Relaxed structures from a DFT study of these cases:
- bis(tert-butylimido)bis(dimethylamido)molybdenum adsorbed on a full inhibitor layer of trimethoxy(propyl)silane (bound by Si(nPr)(OMe)3 → SiC5H13O2* + CH2O* + ½ H2; 2.0 per nm²) on bare Mo(110)
- the reaction Mo(NtBu)2(NMe2)2 → Mo(NtBu)2(NMe2)* + NMe2* (Mo(NtBu)2(NMe2)2 = bis(tert-butylimido)bis(dimethylamido)molybdenum) at a full inhibitor layer of trimethoxy(propyl)silane (bound by Si(nPr)(OMe)3 → SiC5H13O2* + CH2O* + ½ H2; 2.0 per nm²) on bare Mo(110)
- the reaction [C5H13O2Si]* + Mo(NtBu)2(NMe2)2 → NMe2* + [C5H13O2Si]Mo(NtBu)2(NMe2)* (Mo(NtBu)2(NMe2)2 = bis(tert-butylimido)bis(dimethylamido)molybdenum) at a full inhibitor layer of trimethoxy(propyl)silane (bound by Si(nPr)(OMe)3 → SiC5H13O2* + CH2O* + ½ H2; 2.0 per nm²) on bare Mo(110)
- the reaction Mo(NtBu)2(NMe2)2 → Mo(NtBu)(NMe2)2* + NtBu* (Mo(NtBu)2(NMe2)2 = bis(tert-butylimido)bis(dimethylamido)molybdenum) at a full inhibitor layer of trimethoxy(propyl)silane (bound by Si(nPr)(OMe)3 → SiC5H13O2* + CH2O* + ½ H2; 2.0 per nm²) on bare Mo(110)
- bis(tert-butylimido)bis(dimethylamido)molybdenum adsorbed on a full inhibitor layer of trimethoxy(propyl)silane (bound by Si(nPr)(OMe)3 → SiC5H13O2* + CH2O* + ½ H2; 2.0 per nm²), less one molecule per cell, on bare Mo(110)
- the reaction [CH2O]* + Mo(NtBu)2(NMe2)2 → NMe2* + [CH2O]Mo(NtBu)2(NMe2)* (Mo(NtBu)2(NMe2)2 = bis(tert-butylimido)bis(dimethylamido)molybdenum) at a full inhibitor layer of trimethoxy(propyl)silane (bound by Si(nPr)(OMe)3 → SiC5H13O2* + CH2O* + ½ H2; 2.0 per nm²), less one molecule per cell, on bare Mo(110)
- the reaction Mo(NtBu)2(NMe2)2 → Mo(NtBu)2(NMe2)* + NMe2* (Mo(NtBu)2(NMe2)2 = bis(tert-butylimido)bis(dimethylamido)molybdenum) at a full inhibitor layer of trimethoxy(propyl)silane (bound by Si(nPr)(OMe)3 → SiC5H13O2* + CH2O* + ½ H2; 2.0 per nm²), less one molecule per cell, on bare Mo(110)
- the reaction Mo(NtBu)2(NMe2)2 → Mo(NtBu)(NMe2)2* + NtBu* (Mo(NtBu)2(NMe2)2 = bis(tert-butylimido)bis(dimethylamido)molybdenum) at a full inhibitor layer of trimethoxy(propyl)silane (bound by Si(nPr)(OMe)3 → SiC5H13O2* + CH2O* + ½ H2; 2.0 per nm²), less one molecule per cell, on bare Mo(110)

They can include metastable forms and reference structures, such as a clean host or a free molecule. Learned potentials proposed many of the starting structures, and made any amorphous part.

A slab (C24H60Mo89N4O6Si2), relaxed in r2SCAN+rVV10 with the first 44 atoms held:
185
Lattice="12.9631 0 0 -6.1003 11.8623 0 0 0 30" pbc="T T F"
Mo 6.482 0 6
Mo 9.15 0.539 6
Mo 11.819 1.078 6
Mo 1.525 1.618 6
Mo 4.194 2.157 6
Mo 6.863 2.696 6
Mo 9.532 3.235 6
Mo -0.762 3.774 6
Mo 1.906 4.314 6
Mo 4.575 4.853 6
Mo 7.244 5.392 6
Mo -3.05 5.931 6
Mo -0.381 6.47 6
Mo 2.288 7.01 6
Mo 4.957 7.549 6
Mo 7.625 8.088 6
Mo -2.669 8.627 6
Mo 0 9.166 6
Mo 2.669 9.706 6
Mo 5.338 10.245 6
Mo -4.957 10.784 6
Mo -2.288 11.323 6
Mo 0 0 8.223
Mo 2.669 0.539 8.223
Mo 5.338 1.078 8.223
Mo 8.007 1.618 8.223
Mo 10.676 2.157 8.223
Mo 0.381 2.696 8.223
Mo 3.05 3.235 8.223
Mo 5.719 3.774 8.223
Mo 8.388 4.314 8.223
Mo -1.906 4.853 8.223
Mo 0.763 5.392 8.223
Mo 3.431 5.931 8.223
Mo 6.1 6.47 8.223
Mo 8.769 7.01 8.223
Mo -1.525 7.549 8.223
Mo 1.144 8.088 8.223
Mo 3.813 8.627 8.223
Mo 6.482 9.166 8.223
Mo -3.813 9.706 8.223
Mo -1.144 10.245 8.223
Mo 1.525 10.784 8.223
Mo 4.194 11.323 8.223
Mo 4.197 2.167 10.419
Mo 7.204 5.407 10.433
Mo 9.903 5.925 10.447
Mo -0.397 6.484 10.409
Mo -2.301 11.316 10.45
Mo 0.415 11.853 10.448
Mo 9.151 0.546 10.495
Mo 11.823 1.076 10.459
Mo 1.521 1.611 10.458
Mo 6.876 2.703 10.473
Mo 9.538 3.222 10.485
Mo -0.765 3.756 10.469
Mo 1.903 4.312 10.455
Mo 4.567 4.848 10.477
Mo 2.292 6.999 10.457
Mo 4.947 7.554 10.475
Mo 7.636 8.098 10.46
Mo -2.663 8.64 10.452
Mo 0.011 9.186 10.468
Mo 2.691 9.692 10.459
Mo 5.34 10.254 10.457
Mo -4.958 10.785 10.466
Mo 5.287 1.105 12.485
Mo 2.665 0.529 12.618
Mo 0.423 2.712 12.636
Mo 3.046 3.199 12.599
Mo 8.403 4.317 12.607
Mo -1.881 4.931 12.644
Mo 0.712 5.422 12.553
Mo 6.103 6.455 12.571
Mo 8.761 7.028 12.595
Mo -1.536 7.595 12.551
Mo 1.115 8.083 12.588
Mo 3.858 8.627 12.591
Mo 6.504 9.173 12.604
Mo -3.797 9.709 12.614
Mo 4.225 11.321 12.591
Mo -6.078 11.86 12.59
Mo 10.683 2.159 12.706
Mo 5.776 3.811 12.708
Mo 3.459 5.904 12.654
Mo -1.157 10.211 12.677
Mo 1.532 10.777 12.696
Mo 7.996 1.605 12.754
C 1.449 4.142 14.29
O 2.851 4.437 14.26
O 0.235 10.504 14.375
C 1.179 9.478 14.473
H 0.918 5.11 14.582
H 0.698 8.46 14.62
Si 5.878 1.801 14.785
Si 9.608 4.051 14.809
O 10.371 2.497 14.924
O 5.755 3.508 14.92
O -1.856 4.944 14.901
H 3.894 8.581 14.883
O 7.565 1.546 15.021
H 1.21 3.46 15.117
H -2.107 6.973 15.317
H 1.89 9.645 15.287
H 3.182 0.474 15.386
H -0.504 6.283 15.648
H 9.139 0.427 15.687
H 11.693 1.161 15.736
H 5.109 5.278 15.718
C -1.577 6.087 15.698
H 7.327 5.823 15.833
H 3.411 7.206 15.91
H 5.115 7.772 15.861
C 4.058 8.082 15.873
H 4.587 10.639 15.876
C 8.149 0.718 16.03
H 3.109 2.122 15.961
C 11.287 2.147 15.966
H -0.859 2.873 16.012
C 5.222 4.237 16.023
C 3.482 1.124 16.222
H 8.84 6.57 16.204
H 1.447 11.685 16.199
C 5.009 1.12 16.31
H 4.245 3.847 16.305
H 5.351 0.087 16.429
C 8.812 4.413 16.487
C 8.15 5.794 16.552
H 8.067 3.633 16.681
H 2.353 4.947 16.732
H -1.867 5.906 16.737
H -0.697 9.78 16.844
H 10.762 2.123 16.925
H 5.909 4.169 16.869
N 3.775 9.01 16.93
C 4.657 10.159 16.865
H 8.233 1.283 16.965
H 5.708 9.86 16.995
H 0.009 8.174 17.057
H 5.344 1.671 17.202
H 9.572 4.317 17.275
H 1.721 0.631 17.393
H 0.716 5.004 17.401
C 2.809 0.64 17.498
C 1.754 4.745 17.622
C -0.296 9.077 17.587
H 4.402 10.893 17.631
H -2.97 11.487 17.744
H 1.806 3.674 17.841
C 7.66 6.168 17.946
H 7.128 7.123 17.938
H 3.063 1.282 18.348
H 4.362 5.423 18.291
H -1.113 8.813 18.277
N 0.828 9.646 18.308
H 6.981 5.412 18.35
N 2.231 6.957 18.433
Mo 2.544 8.683 18.446
H -0.005 11.574 18.503
H 8.496 6.257 18.645
C 2.267 5.568 18.808
C 3.713 5.176 19.133
C 0.439 10.782 19.12
H 3.791 4.104 19.337
H 1.303 11.192 19.641
H 0.341 5.644 19.793
N 3.37 9.268 19.875
H 6.01 9.549 19.94
H -0.315 10.492 19.868
C 1.365 5.348 20.026
H 4.068 5.727 20.006
H 1.369 4.294 20.314
H 5.604 7.864 20.29
C 5.603 8.877 20.697
H 1.713 5.946 20.87
H 4.561 11.42 20.868
C 4.175 9.296 21.067
H 6.25 8.904 21.577
C 4.171 10.728 21.616
H 3.608 7.313 21.722
H 3.155 11.033 21.873
C 3.595 8.333 22.107
H 2.563 8.601 22.338
H 4.791 10.795 22.512
H 4.181 8.365 23.029

A slab (C24H60Mo89N4O6Si2), relaxed in r2SCAN+rVV10 with the first 44 atoms held:
185
Lattice="12.9631 0 0 -6.1003 11.8623 0 0 0 30" pbc="T T F"
Mo 6.482 0 6
Mo 9.15 0.539 6
Mo 11.819 1.078 6
Mo 1.525 1.618 6
Mo 4.194 2.157 6
Mo 6.863 2.696 6
Mo 9.532 3.235 6
Mo -0.762 3.774 6
Mo 1.906 4.314 6
Mo 4.575 4.853 6
Mo 7.244 5.392 6
Mo -3.05 5.931 6
Mo -0.381 6.47 6
Mo 2.288 7.01 6
Mo 4.957 7.549 6
Mo 7.625 8.088 6
Mo -2.669 8.627 6
Mo 0 9.166 6
Mo 2.669 9.706 6
Mo 5.338 10.245 6
Mo -4.957 10.784 6
Mo -2.288 11.323 6
Mo 0 0 8.223
Mo 2.669 0.539 8.223
Mo 5.338 1.078 8.223
Mo 8.007 1.618 8.223
Mo 10.676 2.157 8.223
Mo 0.381 2.696 8.223
Mo 3.05 3.235 8.223
Mo 5.719 3.774 8.223
Mo 8.388 4.314 8.223
Mo -1.906 4.853 8.223
Mo 0.763 5.392 8.223
Mo 3.431 5.931 8.223
Mo 6.1 6.47 8.223
Mo 8.769 7.01 8.223
Mo -1.525 7.549 8.223
Mo 1.144 8.088 8.223
Mo 3.813 8.627 8.223
Mo 6.482 9.166 8.223
Mo -3.813 9.706 8.223
Mo -1.144 10.245 8.223
Mo 1.525 10.784 8.223
Mo 4.194 11.323 8.223
Mo 4.198 2.167 10.419
Mo 7.205 5.405 10.433
Mo 9.902 5.925 10.447
Mo -0.397 6.484 10.409
Mo -2.301 11.315 10.45
Mo 0.415 11.852 10.446
Mo 9.151 0.546 10.495
Mo 11.823 1.077 10.458
Mo 1.521 1.611 10.459
Mo 6.875 2.704 10.473
Mo 9.538 3.222 10.482
Mo -0.765 3.756 10.468
Mo 1.904 4.312 10.455
Mo 4.567 4.849 10.479
Mo 2.292 6.999 10.457
Mo 4.947 7.554 10.476
Mo 7.636 8.098 10.46
Mo -2.663 8.64 10.452
Mo 0.011 9.186 10.468
Mo 2.691 9.691 10.459
Mo 5.34 10.253 10.457
Mo -4.958 10.785 10.466
Mo 5.289 1.103 12.483
Mo -1.536 7.595 12.55
Mo 2.667 0.527 12.618
Mo 0.423 2.713 12.636
Mo 3.044 3.198 12.6
Mo 8.399 4.318 12.608
Mo -1.884 4.93 12.64
Mo 0.713 5.42 12.553
Mo 6.102 6.455 12.572
Mo 8.759 7.029 12.595
Mo 1.116 8.08 12.589
Mo 3.857 8.625 12.593
Mo 6.505 9.175 12.603
Mo -3.798 9.708 12.614
Mo 4.226 11.322 12.589
Mo -6.078 11.86 12.591
Mo 10.682 2.16 12.705
Mo 5.776 3.811 12.712
Mo 3.46 5.905 12.656
Mo -1.154 10.209 12.676
Mo 1.534 10.776 12.695
Mo 7.997 1.608 12.752
C 1.449 4.139 14.294
O 2.851 4.434 14.261
O 0.239 10.501 14.376
C 1.183 9.476 14.472
H 0.917 5.109 14.581
H 0.703 8.458 14.621
Si 5.874 1.789 14.785
Si 9.604 4.056 14.808
O 10.372 2.505 14.919
O 5.743 3.494 14.926
O -1.862 4.953 14.895
H 4.021 8.72 14.884
O 7.562 1.54 15.023
H 1.211 3.462 15.126
H 3.203 0.444 15.314
H -2.165 6.979 15.301
H 1.898 9.645 15.282
H -0.533 6.341 15.589
H 9.138 0.41 15.672
H 11.723 1.188 15.717
H 5.084 5.254 15.736
C -1.598 6.113 15.674
H 7.308 5.795 15.84
H 3.446 7.357 15.89
H 5.173 7.835 15.877
C 4.134 8.201 15.871
H 4.737 10.741 15.879
C 8.152 0.708 16.026
H 3.075 2.06 15.967
C 11.288 2.158 15.962
H -0.879 2.905 16.032
C 5.205 4.212 16.034
C 3.47 1.061 16.186
H 8.811 6.568 16.197
H 1.448 11.678 16.201
C 4.995 1.093 16.3
H 4.231 3.813 16.314
H 5.358 0.068 16.423
C 8.82 4.413 16.492
C 8.136 5.783 16.554
H 8.09 3.623 16.701
H 2.382 5.124 16.71
H -1.853 5.932 16.723
H 10.754 2.1 16.915
H 5.893 4.143 16.879
N 3.878 9.135 16.931
H -0.643 9.77 16.891
C 4.792 10.259 16.869
H 8.251 1.273 16.959
H 5.836 9.933 17.001
H 0.122 8.194 17.118
H 5.301 1.65 17.199
H 1.703 0.447 17.289
H 9.593 4.337 17.27
C 2.787 0.489 17.421
H 0.758 5.221 17.406
C 1.789 4.916 17.601
C -0.202 9.096 17.638
H 4.556 10.998 17.636
H -2.961 11.336 17.622
H 1.803 3.837 17.784
C 7.648 6.155 17.949
H 7.103 7.103 17.941
H 3 1.095 18.307
H 4.43 5.47 18.268
N 0.918 9.717 18.323
H 6.983 5.39 18.359
H -0.994 8.818 18.351
N 2.368 7.078 18.478
Mo 2.66 8.805 18.461
H 0.039 11.626 18.5
H 8.487 6.258 18.643
C 2.347 5.679 18.808
C 3.778 5.219 19.106
C 0.51 10.855 19.123
H 3.815 4.139 19.274
H 1.37 11.293 19.626
H 0.435 5.805 19.819
N 3.482 9.434 19.877
H -0.227 10.556 19.884
C 1.449 5.459 20.029
H 4.161 5.726 19.994
H 6.127 9.677 19.99
H 1.411 4.397 20.285
H 5.689 7.984 20.257
C 5.698 8.977 20.71
H 1.83 6.015 20.887
H 4.699 11.523 20.977
C 4.272 9.401 21.08
H 3.666 7.402 21.639
H 6.335 8.953 21.598
C 4.279 10.808 21.687
H 3.262 11.121 21.93
C 3.666 8.404 22.071
H 2.635 8.678 22.301
H 4.877 10.829 22.6
H 4.241 8.385 22.999

A slab (C24H60Mo89N4O6Si2), relaxed in r2SCAN+rVV10 with the first 44 atoms held:
185
Lattice="12.9631 0 0 -6.1003 11.8623 0 0 0 30" pbc="T T F"
Mo 6.482 0 6
Mo 9.15 0.539 6
Mo 11.819 1.078 6
Mo 1.525 1.618 6
Mo 4.194 2.157 6
Mo 6.863 2.696 6
Mo 9.532 3.235 6
Mo -0.762 3.774 6
Mo 1.906 4.314 6
Mo 4.575 4.853 6
Mo 7.244 5.392 6
Mo -3.05 5.931 6
Mo -0.381 6.47 6
Mo 2.288 7.01 6
Mo 4.957 7.549 6
Mo 7.625 8.088 6
Mo -2.669 8.627 6
Mo 0 9.166 6
Mo 2.669 9.706 6
Mo 5.338 10.245 6
Mo -4.957 10.784 6
Mo -2.288 11.323 6
Mo 0 0 8.223
Mo 2.669 0.539 8.223
Mo 5.338 1.078 8.223
Mo 8.007 1.618 8.223
Mo 10.676 2.157 8.223
Mo 0.381 2.696 8.223
Mo 3.05 3.235 8.223
Mo 5.719 3.774 8.223
Mo 8.388 4.314 8.223
Mo -1.906 4.853 8.223
Mo 0.763 5.392 8.223
Mo 3.431 5.931 8.223
Mo 6.1 6.47 8.223
Mo 8.769 7.01 8.223
Mo -1.525 7.549 8.223
Mo 1.144 8.088 8.223
Mo 3.813 8.627 8.223
Mo 6.482 9.166 8.223
Mo -3.813 9.706 8.223
Mo -1.144 10.245 8.223
Mo 1.525 10.784 8.223
Mo 4.194 11.323 8.223
Mo 4.185 2.156 10.41
Mo 1.9 4.316 10.438
Mo 7.203 5.389 10.42
Mo -3.049 5.928 10.447
Mo -0.394 6.499 10.414
Mo 7.631 8.074 10.435
Mo -2.664 8.643 10.435
Mo 0.008 9.186 10.433
Mo -2.308 11.341 10.419
Mo 9.147 0.565 10.455
Mo 11.803 1.055 10.458
Mo 1.48 1.586 10.492
Mo 6.852 2.701 10.458
Mo 9.54 3.219 10.477
Mo -0.77 3.754 10.469
Mo 4.565 4.856 10.474
Mo 2.347 7.037 10.481
Mo 4.973 7.564 10.476
Mo 2.687 9.729 10.474
Mo 5.332 10.25 10.492
Mo -4.973 10.755 10.478
Mo 0.41 11.853 10.451
Mo 5.313 1.096 12.544
Mo 3.043 3.229 12.549
Mo 0.707 5.419 12.524
Mo 8.798 7.002 12.493
Mo -3.761 9.726 12.548
Mo 2.686 0.564 12.62
Mo 0.383 2.723 12.618
Mo 8.39 4.303 12.57
Mo -1.878 4.956 12.632
Mo 6.037 6.398 12.587
Mo -1.467 7.646 12.575
Mo 1.176 8.061 12.551
Mo -1.164 10.272 12.618
Mo 1.548 10.787 12.619
Mo 8.013 1.575 12.683
Mo 10.688 2.148 12.678
Mo 5.765 3.769 12.699
Mo 3.435 5.918 12.657
Mo 6.492 9.067 12.68
Mo 4.274 11.259 12.659
Mo 6.866 11.763 13.049
Mo 3.853 8.71 13.12
O 2.782 4.416 14.221
O 0.084 10.181 14.247
C 1.377 4.151 14.285
C -0.235 8.783 14.305
H 0.728 8.238 14.544
H 1.976 1.669 14.583
H 0.857 5.12 14.578
H 8.758 7.526 14.584
H 3.152 0.259 14.7
H 6.915 6.323 14.681
H -4.198 9.356 14.688
Si 6.039 1.766 14.848
Si 9.549 4.089 14.781
N 6.853 8.442 14.771
O 7.777 1.656 14.917
O 10.329 2.557 14.865
O -1.908 4.961 14.899
H 2.089 6.959 14.874
O 5.824 3.477 14.958
C 8.273 8.432 15.025
Mo 5.574 10.124 15.02
N -5.761 11.494 14.972
H 1.145 3.491 15.131
H 5.312 7.062 15.139
N 3.976 8.851 15.134
C 2.438 0.923 15.242
C 6.387 7.14 15.241
H -0.852 8.587 15.189
H 9.423 0.552 15.367
H 1.807 11.518 15.457
H 11.766 1.324 15.599
H -0.609 6.354 15.629
H -2.297 6.895 15.559
C 8.381 0.612 15.674
H 5.083 5.189 15.777
C -1.644 6.04 15.774
H 3.339 6.126 15.772
C 2.581 6.903 15.847
H 1.504 9.516 15.807
C 1.372 0.099 15.943
C 11.288 2.26 15.872
H -0.927 3.056 15.909
H 3.064 1.465 15.95
C 5.116 4.131 16.01
H -3.248 10.362 15.958
H 4.09 3.768 16.079
H 8.51 8.335 16.096
H 7.628 4.256 16.221
H 6.669 6.964 16.289
C 3.199 8.233 16.259
C 8.676 4.497 16.41
H -1.357 11.17 16.414
H 8.707 5.596 16.466
C 5.62 1.253 16.641
H 1.85 6.578 16.594
C -3.962 10.827 16.636
H 8.306 0.833 16.743
H 0.542 1.978 16.682
C 2.093 9.209 16.664
H 10.808 2.166 16.847
H -1.787 5.726 16.812
H 0.33 11.111 16.778
H 4.69 1.751 16.931
H 5.634 3.983 16.96
H -4.624 10.077 17.037
C -0.586 11.643 17.023
H 4.094 11.701 17.043
C 0.797 0.991 17.057
H 2.522 10.1 17.117
N 5.631 10.282 17.14
H 6.395 1.742 17.253
H 4.952 7.446 17.337
H 1.431 8.741 17.4
H -0.076 0.538 17.511
C 3.988 7.905 17.539
H -3.389 11.247 17.462
H 8.966 2.826 17.744
H 1.559 1.129 17.827
C 9.085 3.914 17.765
H 7.022 8.828 17.756
C 4.714 11.185 17.774
H 10.146 4.096 17.967
H 3.397 7.191 18.118
H 4.14 8.777 18.159
C 6.432 9.657 18.156
H 11.318 0.107 18.371
H 4.036 10.677 18.487
C -0.881 11.453 18.506
H 7.123 10.362 18.651
H 4.319 0.134 18.809
H 7.188 4.28 18.753
H -1.025 10.4 18.758
C 8.251 4.486 18.907
H 8.368 5.572 18.967
H 5.811 9.239 18.967
H -0.056 11.832 19.116
H 8.538 4.063 19.871

A slab (C12H30Mo88O6Si2), relaxed in r2SCAN+rVV10 with the first 44 atoms held:
138
Lattice="12.9631 0 0 -6.1003 11.8623 0 0 0 27.5" pbc="T T F"
Mo 6.482 0 6
Mo 9.15 0.539 6
Mo 11.819 1.078 6
Mo 1.525 1.618 6
Mo 4.194 2.157 6
Mo 6.863 2.696 6
Mo 9.532 3.235 6
Mo -0.762 3.774 6
Mo 1.906 4.314 6
Mo 4.575 4.853 6
Mo 7.244 5.392 6
Mo -3.05 5.931 6
Mo -0.381 6.47 6
Mo 2.288 7.01 6
Mo 4.957 7.549 6
Mo 7.625 8.088 6
Mo -2.669 8.627 6
Mo 0 9.166 6
Mo 2.669 9.706 6
Mo 5.338 10.245 6
Mo -4.957 10.784 6
Mo -2.288 11.323 6
Mo 0 0 8.223
Mo 2.669 0.539 8.223
Mo 5.338 1.078 8.223
Mo 8.007 1.618 8.223
Mo 10.676 2.157 8.223
Mo 0.381 2.696 8.223
Mo 3.05 3.235 8.223
Mo 5.719 3.774 8.223
Mo 8.388 4.314 8.223
Mo -1.906 4.853 8.223
Mo 0.763 5.392 8.223
Mo 3.431 5.931 8.223
Mo 6.1 6.47 8.223
Mo 8.769 7.01 8.223
Mo -1.525 7.549 8.223
Mo 1.144 8.088 8.223
Mo 3.813 8.627 8.223
Mo 6.482 9.166 8.223
Mo -3.813 9.706 8.223
Mo -1.144 10.245 8.223
Mo 1.525 10.784 8.223
Mo 4.194 11.323 8.223
Mo 6.87 2.699 10.448
Mo -0.745 3.747 10.429
Mo 1.89 4.335 10.427
Mo -3.056 5.946 10.447
Mo -0.419 6.487 10.419
Mo 9.143 0.536 10.468
Mo 11.824 1.08 10.458
Mo 1.54 1.615 10.482
Mo 4.221 2.154 10.475
Mo 9.544 3.241 10.453
Mo 4.551 4.842 10.5
Mo 7.229 5.385 10.451
Mo 2.289 6.993 10.451
Mo 4.946 7.555 10.467
Mo 7.625 8.093 10.457
Mo -2.678 8.64 10.451
Mo -0.004 9.165 10.481
Mo 2.682 9.706 10.45
Mo 5.347 10.255 10.455
Mo -4.95 10.788 10.461
Mo -2.288 11.326 10.463
Mo 0.386 11.858 10.467
Mo 0.703 5.405 12.538
Mo 1.149 8.061 12.547
Mo -0.002 0.012 12.61
Mo 2.621 0.526 12.611
Mo 5.381 1.082 12.597
Mo 8.043 1.635 12.576
Mo 10.701 2.187 12.614
Mo 0.377 2.728 12.643
Mo 8.383 4.313 12.604
Mo -1.958 4.88 12.632
Mo 6.071 6.477 12.589
Mo 8.736 7.024 12.566
Mo 3.856 8.645 12.574
Mo 6.469 9.189 12.601
Mo -3.811 9.718 12.602
Mo -1.175 10.176 12.616
Mo 4.204 11.34 12.601
Mo 3.034 3.192 12.687
Mo 5.799 3.836 12.695
Mo 3.462 5.931 12.668
Mo -1.551 7.551 12.718
Mo 1.547 10.778 12.713
C 1.459 4.254 14.3
O 2.843 4.588 14.288
O 0.196 10.432 14.309
C 1.168 9.437 14.456
H 0.878 5.18 14.607
H 0.736 8.414 14.626
Si 4.194 2.445 14.825
O 5.194 1.054 14.854
O 5.394 3.66 14.861
O -1.502 7.486 14.93
Si -2.019 5.841 15.006
H 1.226 3.535 15.092
H 1.864 9.661 15.269
H 7.203 0.952 15.361
H 8.552 6.389 15.481
H -1.392 9.417 15.626
C 6.222 0.888 15.844
H -1.054 3.187 15.755
H 7.21 3.827 15.81
H 6.197 5.29 15.81
H -2.984 8.651 15.813
C 6.19 4.203 15.909
H 9.017 4.769 15.897
C -1.904 8.489 15.874
C 9.334 5.816 16.004
O -0.897 5.239 16.096
H 0.012 11.77 16.302
H 2.457 1.779 16.394
C 3.353 2.402 16.521
H 6.145 1.663 16.608
C -1.01 3.914 16.579
H 2.192 4.223 16.745
H 5.784 3.92 16.882
H -1.621 8.161 16.875
H 4.012 1.799 17.161
H -0.136 3.699 17.197
H -1.908 3.783 17.194
C 2.981 3.687 17.273
H 3.825 4.38 17.294
C 9.377 6.174 17.497
H -3.601 7.259 17.615
H -2.641 5.837 17.934
H 7.257 5.946 17.904
H 8.208 4.489 18.212
C 8.213 5.58 18.285
H 1.675 2.711 18.705
C 2.528 3.393 18.699
H 2.233 4.306 19.219
H 3.326 2.92 19.276
H 8.271 5.843 19.343

A slab (C24H60Mo89N4O6Si2), relaxed in r2SCAN+rVV10 with the first 44 atoms held:
185
Lattice="12.9631 0 0 -6.1003 11.8623 0 0 0 30" pbc="T T F"
Mo 6.482 0 6
Mo 9.15 0.539 6
Mo 11.819 1.078 6
Mo 1.525 1.618 6
Mo 4.194 2.157 6
Mo 6.863 2.696 6
Mo 9.532 3.235 6
Mo -0.762 3.774 6
Mo 1.906 4.314 6
Mo 4.575 4.853 6
Mo 7.244 5.392 6
Mo -3.05 5.931 6
Mo -0.381 6.47 6
Mo 2.288 7.01 6
Mo 4.957 7.549 6
Mo 7.625 8.088 6
Mo -2.669 8.627 6
Mo 0 9.166 6
Mo 2.669 9.706 6
Mo 5.338 10.245 6
Mo -4.957 10.784 6
Mo -2.288 11.323 6
Mo 0 0 8.223
Mo 2.669 0.539 8.223
Mo 5.338 1.078 8.223
Mo 8.007 1.618 8.223
Mo 10.676 2.157 8.223
Mo 0.381 2.696 8.223
Mo 3.05 3.235 8.223
Mo 5.719 3.774 8.223
Mo 8.388 4.314 8.223
Mo -1.906 4.853 8.223
Mo 0.763 5.392 8.223
Mo 3.431 5.931 8.223
Mo 6.1 6.47 8.223
Mo 8.769 7.01 8.223
Mo -1.525 7.549 8.223
Mo 1.144 8.088 8.223
Mo 3.813 8.627 8.223
Mo 6.482 9.166 8.223
Mo -3.813 9.706 8.223
Mo -1.144 10.245 8.223
Mo 1.525 10.784 8.223
Mo 4.194 11.323 8.223
Mo 9.128 0.562 10.423
Mo 6.848 2.7 10.441
Mo 9.544 3.27 10.435
Mo -0.743 3.768 10.436
Mo 1.9 4.328 10.401
Mo -3.036 5.924 10.448
Mo -0.419 6.48 10.413
Mo 2.323 7.016 10.426
Mo 7.593 8.101 10.441
Mo -2.303 11.318 10.444
Mo 11.798 1.087 10.457
Mo 1.526 1.616 10.478
Mo 4.209 2.141 10.471
Mo 4.557 4.837 10.479
Mo 7.234 5.393 10.471
Mo 4.979 7.583 10.499
Mo -2.694 8.618 10.468
Mo -0.003 9.166 10.454
Mo 2.694 9.748 10.47
Mo 5.336 10.248 10.548
Mo -4.98 10.76 10.494
Mo 0.375 11.852 10.468
Mo 7.998 1.631 12.511
Mo 0.733 5.38 12.487
Mo 1.159 8.041 12.496
Mo 2.676 0.532 12.6
Mo 5.346 1.032 12.607
Mo 10.754 2.205 12.583
Mo 0.445 2.693 12.632
Mo 5.799 3.751 12.638
Mo 8.412 4.328 12.558
Mo 3.444 5.93 12.578
Mo 6.112 6.458 12.625
Mo 8.791 6.939 12.642
Mo -3.778 9.661 12.582
Mo -1.143 10.172 12.599
Mo 3.068 3.204 12.733
Mo -1.914 4.82 12.682
Mo -1.546 7.557 12.652
Mo 3.872 8.616 12.74
Mo 1.492 10.779 12.689
Mo -6.032 11.855 12.681
Mo 4.105 11.467 12.767
Mo 6.434 9.18 12.858
C 1.57 4.31 14.295
O 2.933 4.694 14.274
O 0.229 10.28 14.336
H 0.982 5.281 14.448
H 4.941 5.881 14.425
H 0.636 8.212 14.43
C 1.148 9.236 14.353
N 10.395 1.289 14.51
N 6.925 10.872 14.528
H 8.255 1.387 14.628
N 4.87 8.627 14.633
H -3.295 11.857 14.648
H -3.394 9.664 14.746
Si 4.246 2.536 14.865
O 5.611 3.585 14.863
Si -3.088 6.465 14.866
H 6.546 6.571 14.943
Mo 4.997 10.539 14.871
O 5.06 1.052 14.965
O -2.091 5.031 14.958
O -1.807 7.619 15.044
H -0.532 1.442 15.096
C 9.172 1.799 15.11
H 9.164 2.894 15.086
H 1.492 1.147 15.152
H 1.337 3.746 15.199
C 5.507 6.364 15.248
H 1.84 9.299 15.183
H 2.781 7.082 15.272
C 2.029 0.238 15.408
C 11.433 1.656 15.483
H 8.207 8.755 15.462
H 2.061 11.259 15.533
H 7.421 4.189 15.596
H -0.311 5.854 15.642
C -4.146 9.649 15.565
C -4.992 10.907 15.597
H 11.356 2.723 15.694
C 4.837 7.621 15.728
H 7.003 2.492 15.94
C 6.612 3.506 15.864
H -0.499 4.113 15.876
C -1.018 5.066 15.898
H 0.14 11.572 15.943
H 5.529 5.612 16.031
C 3.39 7.347 16.142
H -1.165 9.266 16.088
C 5.391 0.34 16.156
H 9.08 1.488 16.158
C -1.221 8.182 16.204
H 2.603 0.416 16.319
H 7.919 6.427 16.309
H 11.272 1.122 16.432
H 2.371 2.809 16.447
H -0.204 7.802 16.355
H -3.537 9.577 16.471
C 2.417 11.073 16.543
H -1.546 11.561 16.451
C 3.447 2.977 16.559
H 3.551 4.07 16.566
C 8.979 6.442 16.576
H 2.969 8.233 16.622
N 3.851 10.894 16.573
H 6.652 8.242 16.746
H 6.191 3.798 16.831
H -1.402 5.244 16.902
H 3.353 6.518 16.855
H 1.886 10.191 16.947
H 5.617 1.03 16.967
C 5.605 8.05 16.975
C -5.588 11.044 16.998
H 12.897 0.099 17.096
H 9.229 4.352 17.134
H 9.114 7.412 17.067
H -1.813 7.934 17.09
H 8.206 0.054 17.18
H 6.75 10.192 17.237
H 5.153 8.925 17.427
C 9.188 5.335 17.619
H 5.573 7.242 17.711
H -4.781 11.077 17.735
H 3.646 1.376 18.022
C 3.816 2.455 17.953
C 4.209 10.939 17.981
H 10.149 5.459 18.125
H 4.879 2.606 18.164
H 7.108 5.222 18.239
H 5.269 10.825 18.167
H 10.003 0.044 18.414
H 3.677 10.162 18.557
C 8.098 5.342 18.687
H 1.925 2.989 18.871
C 2.994 3.153 19.032
H 3.166 4.232 19.012
H 8.094 6.293 19.227
H 8.239 4.54 19.415
H 3.244 2.79 20.032
